Relaxed structures: Fd-3m Si(110) on R-3m RbHoO2(10-14)

4 cells of Si(110) on 3 of RbHoO2(10-14), with [1-10] along [20-2-1]; the film is strained by −1.1% and −4.8% in the plane and +2.3% along its normal. The learned potential PET-MAD placed the film on the substrate, for up to three pairs of terminations. DFT then relaxed up to 6 Å on each side of the interface, with the rest of the substrate held and the rest of the film rigid, and the same atoms of each slab alone.

The interface (H8Ho24O48Rb24Si96), relaxed in r2SCAN+rVV10:
200
Lattice="0 7.5995 0 -10.3366 0 0 0 0 57.6" pbc="T T F"
Rb -8.606 4.194 6.718
Rb -5.16 4.194 6.718
Rb -1.715 4.194 6.718
O -6.895 6.556 7.014
O -3.449 6.556 7.014
O -0.004 6.556 7.014
Ho -8.616 0.349 7.279
Ho -5.17 0.349 7.279
Ho -1.725 0.349 7.279
O -6.893 1.918 7.386
O -3.448 1.918 7.386
O -0.002 1.918 7.386
O -8.615 0.527 9.458
O -5.17 0.527 9.458
O -1.724 0.527 9.458
Ho -6.892 2.07 9.665
Ho -3.447 2.07 9.665
Ho -0.001 2.07 9.665
Rb -10.334 5.758 9.668
Rb -6.888 5.758 9.668
Rb -3.443 5.758 9.668
O -8.615 3.526 9.95
O -5.17 3.526 9.95
O -1.724 3.526 9.95
O -6.891 2.098 12.007
O -3.446 2.098 12.007
O 0 2.098 12.007
Ho -8.614 3.588 12.259
Ho -5.168 3.588 12.259
Ho -1.723 3.588 12.259
Rb -8.614 7.388 12.259
Rb -5.168 7.388 12.259
Rb -1.723 7.388 12.259
O -6.891 5.078 12.511
O -3.446 5.078 12.511
O 0 5.078 12.511
O -8.614 3.661 14.55
O -5.168 3.661 14.55
O -1.723 3.661 14.55
Rb -6.891 1.351 14.802
Rb -3.446 1.351 14.802
Rb 0 1.351 14.802
Ho -6.891 5.151 14.802
Ho -3.446 5.151 14.802
Ho 0 5.151 14.802
O -8.614 6.641 15.054
O -5.168 6.641 15.054
O -1.723 6.641 15.054
O -6.891 5.223 17.092
O -3.446 5.223 17.092
O 0 5.223 17.092
Rb -8.614 2.913 17.344
Rb -5.168 2.913 17.344
Rb -1.723 2.913 17.344
Ho -8.614 6.713 17.344
Ho -5.168 6.713 17.344
Ho -1.723 6.713 17.344
O -6.891 0.603 17.596
O -3.446 0.603 17.596
O 0 0.603 17.596
O -8.614 6.785 19.634
O -5.168 6.785 19.634
O -1.723 6.785 19.634
Ho -6.891 0.675 19.886
Ho -3.446 0.675 19.886
Ho 0 0.675 19.886
Rb -6.891 4.475 19.886
Rb -3.446 4.475 19.886
Rb 0 4.475 19.886
O -8.614 2.165 20.138
O -5.168 2.165 20.138
O -1.723 2.165 20.138
O -6.895 0.76 22.18
O -3.446 0.768 22.15
O 0.001 0.754 22.172
Ho -8.633 2.209 22.414
Ho -5.14 2.213 22.419
Ho -1.737 2.217 22.414
Rb -8.606 6.084 22.539
Rb -1.74 6.073 22.489
Rb -5.134 6.172 22.64
O -3.466 3.748 22.693
O -6.897 3.765 22.74
O -10.325 3.706 22.784
O -8.589 2.307 24.649
O -1.781 2.308 24.64
O -5.172 2.35 24.652
Ho -6.888 3.621 24.878
Ho -3.362 3.808 24.934
Ho -0.095 3.634 25.012
O -1.667 5.15 25.074
Rb -0.043 7.519 25.097
Rb -6.911 0.221 25.417
O -8.55 5.264 25.466
O -5.286 5.32 25.452
Rb -3.23 0.334 25.936
Si -8.208 5.203 27.126
Si -5.536 5.32 27.138
Si -10.331 1.6 27.894
Si -4.15 3.525 27.887
Si -8.307 2.966 28.022
Si -5.84 1.897 28.247
Si -9.605 6.872 28.546
Si -5.044 7.159 28.574
Si -1.41 1.897 29.823
Si -2.7 3.877 29.778
Si -1.281 5.864 29.805
Si -2.895 -0.001 29.857
Si -7.801 3.954 30.112
Si -6.449 5.93 30.143
Si -8.071 7.565 30.231
Si -6.738 1.919 30.355
Si -0.258 1.971 31.935
Si -3.874 3.855 31.913
Si -3.919 0.025 31.996
Si -9.228 3.901 31.986
Si -0.286 5.759 31.971
Si -9.314 0.048 32.141
Si -5.228 1.928 32.089
Si -5.235 5.734 32.088
Si -7.91 0.059 33.987
Si -2.742 0.059 33.987
Si -6.592 1.96 33.987
Si -1.423 1.96 33.987
Si -7.91 3.859 33.987
Si -2.742 3.859 33.987
Si -6.592 5.76 33.987
Si -1.423 5.76 33.987
Si -9.176 0.06 35.951
Si -4.008 0.06 35.951
Si -5.326 1.959 35.951
Si -0.158 1.959 35.951
Si -9.176 3.86 35.951
Si -4.008 3.86 35.951
Si -5.326 5.759 35.951
Si -0.158 5.759 35.951
Si -7.91 0.059 37.916
Si -2.742 0.059 37.916
Si -6.592 1.96 37.916
Si -1.423 1.96 37.916
Si -7.91 3.859 37.916
Si -2.742 3.859 37.916
Si -6.592 5.76 37.916
Si -1.423 5.76 37.916
Si -9.176 0.06 39.88
Si -4.008 0.06 39.88
Si -5.326 1.959 39.88
Si -0.158 1.959 39.88
Si -9.176 3.86 39.88
Si -4.008 3.86 39.88
Si -5.326 5.759 39.88
Si -0.158 5.759 39.88
Si -7.91 0.059 41.845
Si -2.742 0.059 41.845
Si -6.592 1.96 41.845
Si -1.423 1.96 41.845
Si -7.91 3.859 41.845
Si -2.742 3.859 41.845
Si -6.592 5.76 41.845
Si -1.423 5.76 41.845
Si -9.176 0.06 43.809
Si -4.008 0.06 43.809
Si -5.326 1.959 43.809
Si -0.158 1.959 43.809
Si -9.176 3.86 43.809
Si -4.008 3.86 43.809
Si -5.326 5.759 43.809
Si -0.158 5.759 43.809
Si -7.908 0.064 45.765
Si -2.74 0.064 45.765
Si -6.594 1.964 45.766
Si -1.426 1.964 45.766
Si -7.908 3.864 45.765
Si -2.74 3.864 45.765
Si -6.594 5.764 45.766
Si -1.426 5.764 45.766
Si -9.172 0.067 47.723
Si -4.003 0.067 47.723
Si -5.331 1.966 47.724
Si -0.163 1.966 47.724
Si -9.172 3.866 47.723
Si -4.003 3.866 47.723
Si -5.331 5.766 47.724
Si -0.163 5.766 47.724
Si -7.913 0.07 49.688
Si -2.745 0.07 49.688
Si -6.591 1.971 49.689
Si -1.423 1.971 49.689
Si -7.913 3.87 49.688
Si -2.745 3.87 49.688
Si -6.591 5.77 49.689
Si -1.423 5.77 49.689
H -8.855 0.07 50.847
H -3.687 0.07 50.847
H -5.651 1.973 50.848
H -0.483 1.973 50.848
H -8.855 3.87 50.847
H -3.687 3.87 50.847
H -5.651 5.772 50.848
H -0.483 5.772 50.848

The strained slab of Fd-3m Si(110) alone (H8Si96), relaxed in r2SCAN+rVV10:
104
Lattice="0 7.5995 0 -10.3366 0 0 0 0 38.4" pbc="T T F"
Si -4.196 0.06 7.545
Si -7.949 2.693 7.724
Si -7.95 5.027 7.722
Si -5.659 1.885 8.064
Si -5.658 5.834 8.064
Si -4.474 3.859 8.255
Si -9.687 1.246 8.537
Si -9.688 6.473 8.536
Si -2.913 0.059 9.67
Si -1.361 1.85 9.798
Si -2.638 3.859 9.752
Si -1.361 5.867 9.797
Si -8.152 0.061 10.099
Si -7.877 3.861 10.064
Si -6.606 1.92 10.175
Si -6.607 5.802 10.175
Si -3.895 0.059 11.862
Si -0.283 1.946 11.913
Si -9.293 3.86 11.935
Si -3.861 3.859 11.868
Si -0.283 5.773 11.913
Si -5.214 1.959 12.019
Si -5.214 5.759 12.018
Si -9.303 0.06 12.079
Si -7.918 0.059 13.922
Si -2.749 0.059 13.922
Si -6.599 1.96 13.922
Si -1.431 1.96 13.922
Si -7.918 3.859 13.922
Si -2.749 3.859 13.922
Si -6.599 5.759 13.922
Si -1.431 5.759 13.922
Si -9.184 0.06 15.887
Si -4.015 0.06 15.887
Si -5.334 1.959 15.886
Si -0.165 1.959 15.886
Si -9.184 3.86 15.887
Si -4.015 3.86 15.887
Si -5.334 5.759 15.886
Si -0.165 5.759 15.886
Si -7.918 0.059 17.851
Si -2.749 0.059 17.851
Si -6.599 1.96 17.851
Si -1.431 1.96 17.851
Si -7.918 3.859 17.851
Si -2.749 3.859 17.851
Si -6.599 5.759 17.851
Si -1.431 5.759 17.851
Si -9.184 0.06 19.816
Si -4.015 0.06 19.816
Si -5.334 1.959 19.815
Si -0.165 1.959 19.815
Si -9.184 3.86 19.816
Si -4.015 3.86 19.816
Si -5.334 5.759 19.815
Si -0.165 5.759 19.815
Si -7.918 0.059 21.78
Si -2.749 0.059 21.78
Si -6.599 1.96 21.78
Si -1.431 1.96 21.78
Si -7.918 3.859 21.78
Si -2.749 3.859 21.78
Si -6.599 5.759 21.78
Si -1.431 5.759 21.78
Si -9.184 0.06 23.744
Si -4.015 0.06 23.744
Si -5.334 1.959 23.744
Si -0.165 1.959 23.744
Si -9.184 3.86 23.744
Si -4.015 3.86 23.744
Si -5.334 5.759 23.744
Si -0.165 5.759 23.744
Si -7.916 0.064 25.701
Si -2.748 0.064 25.701
Si -6.601 1.964 25.701
Si -1.433 1.964 25.701
Si -7.916 3.864 25.701
Si -2.748 3.864 25.701
Si -6.601 5.764 25.701
Si -1.433 5.764 25.701
Si -9.179 0.066 27.659
Si -4.011 0.066 27.659
Si -5.339 1.966 27.66
Si -0.171 1.966 27.66
Si -9.179 3.866 27.659
Si -4.011 3.866 27.659
Si -5.339 5.765 27.66
Si -0.171 5.765 27.66
Si -7.921 0.07 29.623
Si -2.753 0.07 29.623
Si -6.599 1.97 29.624
Si -1.431 1.97 29.624
Si -7.921 3.87 29.623
Si -2.753 3.87 29.623
Si -6.599 5.77 29.624
Si -1.431 5.77 29.624
H -8.863 0.07 30.783
H -3.694 0.07 30.783
H -5.658 1.972 30.784
H -0.49 1.972 30.784
H -8.863 3.869 30.783
H -3.694 3.869 30.783
H -5.658 5.772 30.784
H -0.49 5.772 30.784
